Relaxed structures from a DFT study of the As vacancy at the As core of the 90° Shockley partial in GaAs (F-43m)

They can include metastable forms and reference structures, such as a clean host or a free molecule. Learned potentials proposed many of the starting structures, and made any amorphous part.

The defect in the dipole's cell (As287Ga288, charge -1), relaxed in r2SCAN:
575
Lattice="19.6274 -19.6999 0.0151 21.968 19.6999 -0.0305 0 0 16.0337" pbc="T T T"
As 20.426 -16.83 0.027
Ga 22.717 -16.006 0.02
As 15.682 -13.527 0.019
As 22.617 -13.549 0.012
Ga 18.001 -12.708 0.018
As 10.985 -10.239 0.022
As 17.971 -10.247 0.011
Ga 20.29 -9.432 0.006
As 20.327 -6.973 0.004
Ga 8.594 -6.117 0.022
Ga 15.706 -6.133 0.001
Ga 22.644 -6.149 -0.001
As 8.5 -3.66 0.024
As 22.776 -3.69 -0.005
Ga 3.801 -2.87 0.027
Ga 18.198 -2.863 -0.003
As 18.551 -0.419 -0.003
As 38.109 -0.421 0.028
Ga 1.091 0.41 0.045
As 35.448 2.849 0.011
As 21.158 2.872 -0.01
Ga 30.639 3.647 0.041
Ga 23.494 3.7 -0.011
Ga 37.756 3.712 0.001
Ga 16.649 3.753 -0.004
As 30.616 6.123 0.014
As 16.714 6.19 0.002
As 23.595 6.158 -0.007
Ga 19.008 6.997 -0.005
Ga 25.93 6.963 -0.002
Ga 32.951 6.973 0.001
As 19.02 9.445 0.005
As 25.953 9.427 -0.001
Ga 14.419 10.218 0.026
Ga 21.32 10.267 -0.004
Ga 28.28 10.251 0.013
As 21.273 12.723 0.002
As 28.247 12.718 0
Ga 16.657 13.511 0.018
Ga 23.578 13.541 -0.003
As 23.462 15.997 -0.004
Ga 18.812 16.826 0.018
As 36.175 -3.737 0.054
Ga 31.739 -3.425 0.125
As 3.437 -0.42 0.092
Ga 7.907 0.393 0.065
Ga 35.755 0.38 0.06
As 14.38 12.666 0.072
Ga 13.895 0.617 0.268
Ga 31.938 0.3 1.183
Ga 11.65 0.606 1.302
Ga 12.179 -6.048 1.946
As 12.242 -3.566 1.854
As 29.264 -0.525 1.862
Ga 24.375 0.412 1.923
As 10.975 2.928 1.895
Ga 8.705 7.005 1.943
As 16.976 -16.811 2.033
Ga 19.279 -15.986 2.031
As 19.17 -13.531 2.02
As 26.046 -13.512 1.989
Ga 14.489 -12.722 2.024
Ga 21.475 -12.716 2.014
As 21.441 -10.258 2.008
As 28.304 -10.263 1.984
As 14.477 -10.244 2.013
Ga 30.614 -9.508 1.997
Ga 9.82 -9.389 2.034
Ga 16.808 -9.421 2.018
Ga 23.743 -9.431 2.005
As 30.588 -7.077 2.002
As 16.846 -6.955 2.019
As 23.777 -6.977 2
As 9.829 -6.896 2.021
Ga 26.083 -6.163 1.996
Ga 19.182 -6.145 2.01
As 5.018 -3.674 2.038
As 19.315 -3.686 2.012
As 26.206 -3.706 1.981
Ga 21.655 -2.853 1.994
Ga 28.519 -2.882 2.001
Ga 14.688 -2.806 1.978
Ga 35.022 -2.849 2.029
As 34.442 -0.455 1.983
As 22.006 -0.408 1.977
Ga 17.513 0.413 2.027
Ga 39.245 0.43 2.01
As 31.848 2.696 1.991
As 4.237 2.868 2.009
As 17.727 2.872 1.999
As 24.671 2.863 1.973
Ga 27.06 3.639 1.968
Ga 34.191 3.629 1.995
Ga 6.492 3.747 1.965
Ga 20.032 3.7 1.997
Ga 13.218 3.819 1.966
As 27.111 6.117 1.991
As 34.129 6.115 1.998
As 13.273 6.238 1.997
As 20.134 6.158 1.998
Ga 29.462 6.92 2.041
Ga 15.575 6.992 2.005
Ga 22.445 6.985 1.996
As 15.576 9.431 2.021
As 22.474 9.444 2.001
As 29.472 9.416 2.016
Ga 17.865 10.256 2.007
Ga 24.792 10.265 2.002
As 17.816 12.706 2.014
As 24.758 12.727 2.003
Ga 20.104 13.536 2.005
Ga 27.077 13.564 2.007
As 19.984 15.988 2.007
Ga 22.268 16.819 1.998
As 21.938 19.274 2.005
Ga 32.846 -6.213 2.091
Ga 7.34 -2.795 2.071
As 15.22 -0.397 2.058
Ga 4.641 0.418 2.078
As 32.775 -3.726 2.247
As 7.026 -0.342 2.209
As 11.759 -0.361 3.635
Ga 27.895 0.324 3.792
Ga 11.191 -2.75 3.915
As 25.498 -0.432 3.906
Ga 35.705 0.422 3.918
Ga 9.861 3.796 3.925
As 9.849 6.229 3.939
As 20.435 -16.825 4.034
Ga 22.727 -16 4.031
As 15.685 -13.53 4.026
As 22.618 -13.548 4.019
Ga 18.004 -12.712 4.024
Ga 24.909 -12.726 4.008
As 10.984 -10.266 4.029
As 17.976 -10.252 4.017
As 24.865 -10.279 4.006
Ga 27.159 -9.479 3.993
Ga 13.306 -9.386 4.01
Ga 20.294 -9.436 4.012
As 20.333 -6.978 4.007
As 27.157 -7.047 4
As 13.324 -6.896 3.986
Ga 29.461 -6.319 4.013
Ga 15.682 -6.105 4.021
Ga 22.647 -6.148 4
Ga 8.671 -6.003 4.032
As 29.459 -3.911 3.998
As 22.781 -3.694 3.988
As 36.185 -3.717 4.016
As 15.783 -3.639 4.028
As 8.696 -3.494 4.038
Ga 3.774 -2.881 4.03
Ga 25.101 -2.865 3.972
Ga 18.168 -2.844 4.012
As 3.433 -0.425 4.03
As 38.085 -0.409 3.98
Ga 1.112 0.418 4.016
Ga 14.06 0.396 4.044
Ga 20.897 0.42 4.01
As 28.219 2.773 3.976
As 14.292 2.87 3.953
As 21.173 2.873 3.993
As 35.425 2.877 4.006
As 7.576 2.994 3.994
Ga 16.587 3.687 3.995
Ga 23.513 3.695 3.977
Ga 37.748 3.71 4.001
As 30.644 5.987 4.024
As 16.684 6.145 4.005
As 23.608 6.159 3.991
Ga 32.947 6.936 4.008
Ga 12.139 7.017 3.998
Ga 18.984 6.969 4
Ga 25.945 6.97 3.988
As 12.126 9.445 4.003
As 19.007 9.423 4.005
As 25.977 9.445 3.998
Ga 14.423 10.232 4.017
Ga 21.307 10.254 4.004
Ga 28.309 10.289 4.008
As 14.394 12.674 4.048
As 21.261 12.71 4.007
As 28.306 12.777 4.004
Ga 16.665 13.532 4.011
Ga 23.565 13.531 4.004
As 23.443 15.986 4.002
Ga 18.818 16.839 3.999
As 18.542 -0.402 4.068
Ga 30.661 3.431 4.064
Ga 31.597 -2.884 4.322
Ga 8.066 0.602 4.296
As 31.096 -0.503 4.766
Ga 10.307 0.594 5.33
As 28.863 -0.65 5.805
Ga 24.394 0.417 5.931
As 10.945 2.918 5.905
As 16.958 -16.819 6.041
Ga 19.268 -15.997 6.039
As 19.162 -13.54 6.031
As 26.044 -13.509 6.026
Ga 14.509 -12.7 6.027
Ga 21.469 -12.726 6.026
As 21.43 -10.269 6.019
As 28.308 -10.264 5.996
As 14.487 -10.231 6.011
Ga 30.608 -9.482 6.024
Ga 9.819 -9.4 6.029
Ga 16.817 -9.42 6.018
Ga 23.731 -9.447 6.008
As 30.604 -7.054 6.031
As 16.857 -6.96 6.01
As 23.751 -6.999 6.008
As 9.826 -6.905 6.032
Ga 26.053 -6.206 6.004
Ga 12.173 -6.052 6.01
Ga 19.191 -6.147 6.009
As 26.116 -3.765 6
As 4.991 -3.704 6.025
As 19.328 -3.692 6
As 12.228 -3.563 6.008
Ga 28.411 -3.037 5.985
Ga 21.668 -2.858 5.991
Ga 35.075 -2.909 6.038
Ga 7.298 -2.814 6.021
As 34.794 -0.456 5.989
As 22.046 -0.417 5.985
Ga 39.254 0.424 5.976
As 4.231 2.873 6.024
As 17.706 2.869 6.003
As 24.659 2.868 5.979
Ga 6.497 3.749 6.024
Ga 13.237 3.711 5.966
Ga 20.026 3.69 5.992
Ga 27.029 3.656 5.957
Ga 34.246 3.684 6.043
As 27.104 6.126 5.988
As 13.26 6.162 5.984
As 20.129 6.151 6.001
As 34.16 6.151 6.017
Ga 29.46 6.912 5.999
Ga 8.709 6.997 5.961
Ga 15.553 6.975 6.004
Ga 22.444 6.973 5.994
As 15.564 9.423 6.019
As 22.469 9.433 6.004
As 29.471 9.409 6.004
Ga 17.86 10.242 6.005
Ga 24.787 10.25 6
As 17.817 12.69 6.004
As 24.746 12.711 6.005
Ga 20.102 13.537 6.009
Ga 27.063 13.541 6.001
As 19.982 15.992 6.004
Ga 22.269 16.825 6.006
As 21.975 19.286 5.998
Ga 32.891 -6.261 6.085
Ga 14.642 -2.779 6.054
As 6.742 -0.404 6.103
Ga 4.459 0.408 6.07
Ga 17.338 0.422 6.062
As 31.946 2.771 6.148
As 32.864 -3.837 6.153
As 14.942 -0.33 6.193
Ga 32.52 0.351 6.495
As 10.196 -0.39 7.642
Ga 10.811 -2.777 7.916
As 25.507 -0.426 7.931
Ga 27.896 0.394 7.879
Ga 9.875 3.764 7.925
As 20.427 -16.828 8.046
Ga 22.718 -16.002 8.039
As 15.68 -13.53 8.038
As 22.622 -13.544 8.03
Ga 18 -12.711 8.036
Ga 24.904 -12.686 8.018
As 10.982 -10.254 8.04
As 17.968 -10.249 8.028
As 24.876 -10.242 8.014
Ga 13.314 -9.415 8.018
Ga 20.287 -9.435 8.023
Ga 27.18 -9.443 8
As 20.321 -6.976 8.02
As 27.198 -6.997 8.007
As 13.355 -6.941 7.992
Ga 22.637 -6.152 8.012
Ga 29.502 -6.206 8.027
Ga 8.592 -6.119 8.036
Ga 15.704 -6.137 8.016
As 29.567 -3.756 8.017
As 36.215 -3.785 8.025
As 8.498 -3.662 8.04
As 15.836 -3.68 8.008
As 22.759 -3.693 8.008
Ga 3.797 -2.872 8.043
Ga 18.197 -2.863 8.006
Ga 25.078 -2.865 7.996
As 18.559 -0.42 8.001
As 38.22 -0.433 8.014
Ga 20.89 0.421 7.97
Ga 35.92 0.388 7.952
As 28.201 2.836 7.966
As 35.447 2.828 8.042
As 7.631 2.874 8.004
As 21.161 2.872 7.996
As 14.368 2.999 8.002
Ga 23.5 3.695 7.983
Ga 37.753 3.71 8.029
Ga 16.649 3.756 8.006
As 30.612 6.09 8.032
As 9.842 6.198 7.958
As 16.713 6.194 8.009
As 23.597 6.153 7.999
Ga 12.14 6.974 7.986
Ga 19.007 7 8.007
Ga 25.933 6.956 7.996
Ga 32.945 6.953 8.017
As 12.133 9.404 7.994
As 19.016 9.449 8.014
As 25.953 9.422 8.006
Ga 14.425 10.211 8.033
Ga 28.283 10.238 8.01
Ga 21.318 10.266 8.009
As 21.268 12.722 8.014
As 28.246 12.71 8.008
Ga 16.678 13.477 8.016
Ga 23.574 13.54 8.011
As 23.457 15.995 8.012
Ga 18.837 16.804 8.022
As 3.437 -0.42 8.114
Ga 1.094 0.411 8.072
Ga 7.903 0.392 8.083
Ga 30.606 3.602 8.064
As 14.397 12.648 8.073
Ga 31.877 -3.011 8.222
Ga 13.898 0.616 8.282
As 32.447 -0.639 8.786
Ga 11.652 0.604 9.317
As 34.717 -0.611 9.845
As 12.244 -3.566 9.869
Ga 24.323 0.423 9.93
As 10.977 2.926 9.909
As 19.167 -13.537 10.038
As 26.044 -13.515 10.006
Ga 14.469 -12.747 10.042
Ga 21.472 -12.72 10.031
As 14.465 -10.262 10.031
As 21.436 -10.264 10.024
As 28.303 -10.269 9.999
Ga 30.613 -9.523 10.009
Ga 9.819 -9.389 10.046
Ga 16.798 -9.433 10.034
Ga 23.737 -9.438 10.02
As 30.602 -7.099 10.012
As 16.837 -6.964 10.035
As 23.763 -6.986 10.015
As 9.828 -6.896 10.036
Ga 19.173 -6.151 10.024
Ga 26.067 -6.179 10.005
Ga 12.179 -6.048 9.962
As 19.301 -3.69 10.027
As 26.158 -3.724 9.999
Ga 21.636 -2.857 10.006
Ga 28.462 -2.937 10.001
Ga 14.691 -2.805 9.993
As 28.788 -0.484 9.952
As 21.972 -0.41 9.991
Ga 17.523 0.414 10.037
Ga 39.239 0.425 10.048
As 4.236 2.865 10.027
As 17.729 2.875 10.011
As 24.647 2.869 9.989
Ga 34.152 3.564 10.039
Ga 6.491 3.744 9.982
Ga 20.036 3.7 10.008
Ga 27.024 3.66 9.992
Ga 13.22 3.815 9.98
As 27.097 6.131 10.005
As 34.102 6.07 10.019
As 13.276 6.232 10.01
As 20.134 6.159 10.012
Ga 29.444 6.94 10.038
Ga 8.703 7 9.959
Ga 15.579 6.983 10.018
Ga 22.448 6.981 10.009
As 15.581 9.418 10.031
As 22.471 9.442 10.016
As 29.466 9.428 10.024
Ga 17.868 10.249 10.027
Ga 24.791 10.26 10.014
As 17.82 12.697 10.035
As 24.754 12.724 10.018
Ga 20.107 13.528 10.026
Ga 27.075 13.559 10.018
As 19.987 15.98 10.029
Ga 22.269 16.814 10.02
As 21.934 19.27 10.038
As 16.976 -16.819 10.056
Ga 19.28 -15.991 10.052
Ga 32.882 -6.307 10.121
As 5.015 -3.678 10.053
Ga 35.1 -3.028 10.053
Ga 7.337 -2.797 10.087
As 15.228 -0.396 10.071
Ga 4.634 0.415 10.101
As 31.705 2.767 10.134
As 32.85 -3.882 10.247
As 7.021 -0.344 10.229
Ga 31.028 0.39 10.475
As 11.764 -0.36 11.65
Ga 11.194 -2.749 11.931
Ga 27.638 0.397 11.896
Ga 9.861 3.79 11.939
Ga 22.728 -16.004 12.049
As 22.615 -13.552 12.036
As 15.671 -13.548 12.043
Ga 17.993 -12.724 12.04
Ga 24.906 -12.732 12.025
As 10.982 -10.259 12.045
As 17.967 -10.263 12.033
As 24.859 -10.286 12.021
Ga 27.154 -9.492 12.007
Ga 13.304 -9.385 12.026
Ga 20.285 -9.445 12.027
As 27.146 -7.059 12.009
As 20.32 -6.986 12.023
As 13.324 -6.895 12.002
Ga 29.456 -6.358 12.008
Ga 22.631 -6.157 12.014
Ga 15.681 -6.106 12.038
Ga 8.672 -6 12.046
As 29.445 -3.945 11.98
As 22.747 -3.701 12.006
As 15.781 -3.639 12.046
Ga 25.058 -2.878 11.992
Ga 18.165 -2.844 12.032
As 25.34 -0.426 11.971
As 38.025 -0.43 11.998
Ga 20.891 0.422 12.038
Ga 35.619 0.397 12.023
As 28.153 2.82 12.022
As 35.404 2.85 12.038
As 14.295 2.87 11.969
As 21.168 2.874 12.013
As 7.577 2.989 12.01
Ga 16.591 3.686 12.012
Ga 23.505 3.697 12.004
Ga 37.741 3.691 12.019
As 16.686 6.143 12.024
As 9.848 6.221 11.954
As 23.605 6.16 12.011
Ga 32.942 6.945 12.028
Ga 12.139 7.002 12.013
Ga 18.986 6.968 12.019
Ga 25.94 6.975 12.014
As 12.129 9.426 12.015
As 19.006 9.424 12.029
As 25.973 9.449 12.017
Ga 14.438 10.179 12.046
Ga 21.308 10.251 12.024
Ga 28.303 10.299 12.021
As 21.26 12.708 12.031
As 28.304 12.783 12.018
Ga 23.565 13.528 12.023
As 23.44 15.983 12.026
Ga 18.829 16.823 12.031
As 20.437 -16.83 12.053
As 36.21 -3.756 12.089
As 8.697 -3.492 12.052
Ga 3.772 -2.885 12.05
As 3.423 -0.429 12.056
As 18.538 -0.402 12.089
Ga 1.097 0.411 12.051
Ga 14.067 0.396 12.06
Ga 30.571 3.614 12.125
As 30.597 6.101 12.072
As 14.422 12.606 12.076
Ga 16.679 13.495 12.053
Ga 31.634 -3.031 12.218
Ga 8.069 0.598 12.312
As 31.123 -0.642 12.789
Ga 10.311 0.593 13.345
As 28.825 -0.646 13.751
Ga 28.38 -3.044 13.929
As 10.946 2.917 13.922
As 19.157 -13.546 14.047
As 26.041 -13.515 14.042
Ga 14.502 -12.706 14.045
Ga 21.464 -12.73 14.041
As 21.424 -10.274 14.034
As 28.302 -10.277 14.01
As 14.483 -10.234 14.027
Ga 23.725 -9.453 14.022
Ga 30.606 -9.511 14.032
Ga 9.82 -9.388 14.047
Ga 16.814 -9.423 14.035
As 30.592 -7.084 14.033
As 16.855 -6.962 14.027
As 23.74 -7.004 14.02
As 9.828 -6.897 14.048
Ga 26.041 -6.215 14.008
Ga 19.188 -6.149 14.028
Ga 12.175 -6.047 14.026
As 26.091 -3.77 14.006
As 4.994 -3.705 14.043
As 19.322 -3.693 14.022
As 12.23 -3.56 14.025
Ga 21.661 -2.861 14.023
Ga 7.301 -2.815 14.038
As 22.018 -0.416 14.034
Ga 24.351 0.431 14.024
Ga 39.18 0.412 14.023
As 4.232 2.869 14.041
As 17.706 2.869 14.024
As 24.641 2.878 14.018
Ga 6.498 3.745 14.039
Ga 13.238 3.709 13.984
Ga 20.026 3.689 14.016
Ga 27.007 3.671 14.024
As 27.092 6.142 14.026
As 34.149 6.147 14.032
As 13.261 6.159 14.004
As 20.129 6.15 14.022
Ga 8.707 6.986 13.975
Ga 15.557 6.962 14.032
Ga 22.444 6.973 14.018
As 22.47 9.433 14.025
As 29.46 9.452 14.034
Ga 17.861 10.239 14.037
Ga 24.788 10.25 14.023
As 24.748 12.711 14.024
Ga 20.102 13.539 14.037
Ga 27.065 13.541 14.02
As 19.978 15.996 14.043
Ga 22.266 16.826 14.033
As 21.927 19.283 14.025
As 16.957 -16.825 14.056
Ga 19.268 -16.003 14.053
Ga 32.89 -6.333 14.085
As 32.872 -3.883 14.115
Ga 35.072 -2.892 14.086
Ga 14.644 -2.777 14.073
As 34.641 -0.462 14.085
As 6.746 -0.405 14.119
Ga 4.463 0.405 14.086
Ga 17.338 0.422 14.085
As 31.886 2.802 14.116
Ga 34.21 3.675 14.062
Ga 29.43 6.975 14.053
As 15.569 9.407 14.057
As 17.817 12.69 14.055
As 14.942 -0.328 14.212
Ga 32.338 0.368 14.661
As 10.199 -0.389 15.658
Ga 10.813 -2.776 15.934
Ga 9.876 3.765 15.942
Ga 24.898 -12.697 16.034
As 24.862 -10.256 16.03
Ga 27.164 -9.474 16.015
Ga 13.318 -9.407 16.034
As 27.154 -7.034 16.018
As 13.357 -6.935 16.009
Ga 29.455 -6.296 16.028
As 29.423 -3.844 15.994
As 15.837 -3.678 16.027
Ga 25.098 -2.854 16.025
As 25.578 -0.425 15.961
Ga 28.031 0.342 15.975
Ga 20.878 0.422 16.014
As 28.241 2.816 15.985
As 7.632 2.874 16.021
As 14.367 3 16.022
As 9.842 6.199 15.976
Ga 12.14 6.976 16.005
As 12.129 9.408 16.016
